Relaxed structures: Im-3m Nb(110) on R-3m Sb(0001)

12 cells of Nb(110) on 6 of Sb(0001), with [1-1-1] along [1-210]; the film is strained by +4.9% and +0.9% in the plane and −4.1% along its normal. The learned potential PET-MAD placed the film on the substrate, for up to three pairs of terminations. DFT then relaxed up to 6 Å on each side of the interface, with the rest of the substrate held and the rest of the film rigid, and the same atoms of each slab alone.

The interface (Nb60Sb48), relaxed in r2SCAN+rVV10:
108
Lattice="-8.6593 0 0 2.1648 -11.2488 0 0 0 38.4" pbc="T T F"
Sb -6.494 -11.244 7.124
Sb -2.164 -11.244 7.124
Sb -4.329 -7.494 7.124
Sb 0.001 -7.494 7.124
Sb -6.494 -3.744 7.124
Sb -2.164 -3.744 7.124
Sb -4.327 -9.994 8.625
Sb 0.003 -9.994 8.625
Sb -6.492 -6.245 8.625
Sb -2.162 -6.245 8.625
Sb -4.327 -2.495 8.625
Sb 0.003 -2.495 8.625
Sb -6.49 -8.745 10.945
Sb -2.16 -8.745 10.945
Sb -4.325 -4.996 10.945
Sb 0.005 -4.996 10.945
Sb -6.49 -1.246 10.945
Sb -2.16 -1.246 10.945
Sb -4.33 -7.499 12.435
Sb 0 -7.499 12.435
Sb -6.494 -3.75 12.435
Sb -2.165 -3.75 12.435
Sb -4.33 0 12.435
Sb 0 0 12.435
Sb -4.33 -9.999 14.697
Sb 0 -9.999 14.697
Sb -6.494 -6.249 14.697
Sb -2.165 -6.249 14.697
Sb -4.33 -2.5 14.697
Sb 0 -2.5 14.697
Sb -6.493 -8.761 16.238
Sb -2.166 -8.736 16.236
Sb -4.321 -4.989 16.205
Sb 0.015 -4.976 16.238
Sb -6.487 -1.245 16.253
Sb -2.216 -1.205 16.315
Sb -2.176 -11.208 18.179
Sb -6.453 -3.674 18.195
Sb -0.039 -0.12 18.305
Sb -2.358 -3.969 19.607
Sb 0.152 -2.552 19.916
Sb -0.416 -6.098 20.024
Sb -0.071 -10.684 20.172
Sb -6.603 -8.23 20.234
Sb -2.932 -7.735 20.169
Sb -4.683 -2.098 20.182
Sb -4.426 -10.682 20.326
Sb -5.575 -5.333 20.336
Nb -3.684 -3.868 22.25
Nb -0.882 -3.822 22.253
Nb -6.676 -3.697 22.343
Nb 0.04 -0.901 22.316
Nb -2.536 -9.477 22.41
Nb 1.173 -6.503 22.395
Nb -2.779 -1.063 22.436
Nb -5.446 -9.353 22.549
Nb 0.306 -9.275 22.514
Nb -4.512 -6.677 22.458
Nb -1.691 -6.656 22.504
Nb -5.716 -0.988 22.489
Nb -1.601 -10.846 24.649
Nb 1.26 -10.849 24.637
Nb -5.583 -5.154 24.642
Nb 0.19 -5.159 24.628
Nb -7.61 -2.395 24.606
Nb -4.686 -2.427 24.634
Nb -1.801 -2.417 24.606
Nb -4.511 -10.84 24.698
Nb -6.487 -7.958 24.698
Nb -3.564 -8.005 24.691
Nb -0.698 -7.993 24.703
Nb -2.704 -5.147 24.651
Nb -5.494 -9.414 26.885
Nb -2.607 -9.414 26.885
Nb 0.279 -9.414 26.885
Nb -4.592 -6.602 26.885
Nb -1.705 -6.602 26.885
Nb 1.181 -6.602 26.885
Nb -6.576 -3.79 26.885
Nb -3.69 -3.79 26.885
Nb -0.803 -3.79 26.885
Nb -5.674 -0.977 26.885
Nb -2.788 -0.977 26.885
Nb 0.099 -0.977 26.885
Nb -4.499 -10.819 29.154
Nb -1.612 -10.819 29.154
Nb 1.274 -10.819 29.154
Nb -6.483 -8.007 29.154
Nb -3.597 -8.007 29.154
Nb -0.71 -8.007 29.154
Nb -5.581 -5.195 29.154
Nb -2.695 -5.195 29.154
Nb 0.192 -5.195 29.154
Nb -7.566 -2.383 29.154
Nb -4.679 -2.383 29.154
Nb -1.793 -2.383 29.154
Nb -5.488 -9.413 31.295
Nb -2.602 -9.413 31.295
Nb 0.284 -9.413 31.295
Nb -4.586 -6.601 31.295
Nb -1.7 -6.601 31.295
Nb 1.186 -6.601 31.295
Nb -6.571 -3.788 31.295
Nb -3.684 -3.788 31.295
Nb -0.798 -3.788 31.295
Nb -5.669 -0.976 31.295
Nb -2.782 -0.976 31.295
Nb 0.104 -0.976 31.295

The strained slab of Im-3m Nb(110) alone (Nb60), relaxed in r2SCAN+rVV10:
60
Lattice="-8.6593 0 0 2.1648 -11.2488 0 0 0 22.4" pbc="T T F"
Nb -5.508 -9.422 6.795
Nb -2.621 -9.424 6.796
Nb 0.266 -9.423 6.795
Nb -4.608 -6.611 6.796
Nb -1.717 -6.611 6.796
Nb 1.17 -6.61 6.795
Nb -6.589 -3.796 6.795
Nb -3.704 -3.795 6.796
Nb -0.816 -3.796 6.796
Nb -5.686 -0.984 6.795
Nb -2.801 -0.985 6.795
Nb 0.084 -0.985 6.795
Nb -4.515 -10.827 8.947
Nb -1.628 -10.828 8.947
Nb 1.258 -10.827 8.947
Nb -6.5 -8.015 8.947
Nb -3.613 -8.015 8.946
Nb -0.726 -8.016 8.946
Nb -5.597 -5.202 8.947
Nb -2.711 -5.203 8.945
Nb 0.176 -5.202 8.946
Nb -7.581 -2.39 8.946
Nb -4.695 -2.39 8.947
Nb -1.809 -2.39 8.947
Nb -5.507 -9.421 11.204
Nb -2.621 -9.421 11.204
Nb 0.266 -9.421 11.204
Nb -4.605 -6.609 11.204
Nb -1.719 -6.609 11.204
Nb 1.168 -6.609 11.204
Nb -6.59 -3.797 11.204
Nb -3.703 -3.797 11.204
Nb -0.817 -3.797 11.204
Nb -5.688 -0.984 11.204
Nb -2.801 -0.984 11.204
Nb 0.085 -0.984 11.204
Nb -4.512 -10.826 13.473
Nb -1.626 -10.826 13.473
Nb 1.26 -10.826 13.473
Nb -6.497 -8.014 13.473
Nb -3.61 -8.014 13.473
Nb -0.724 -8.014 13.473
Nb -5.595 -5.202 13.473
Nb -2.708 -5.202 13.473
Nb 0.178 -5.202 13.473
Nb -7.579 -2.39 13.473
Nb -4.693 -2.39 13.473
Nb -1.806 -2.39 13.473
Nb -5.502 -9.42 15.615
Nb -2.615 -9.42 15.615
Nb 0.271 -9.42 15.615
Nb -4.6 -6.608 15.615
Nb -1.713 -6.608 15.615
Nb 1.173 -6.608 15.615
Nb -6.584 -3.795 15.615
Nb -3.698 -3.795 15.615
Nb -0.811 -3.795 15.615
Nb -5.682 -0.983 15.615
Nb -2.796 -0.983 15.615
Nb 0.091 -0.983 15.615
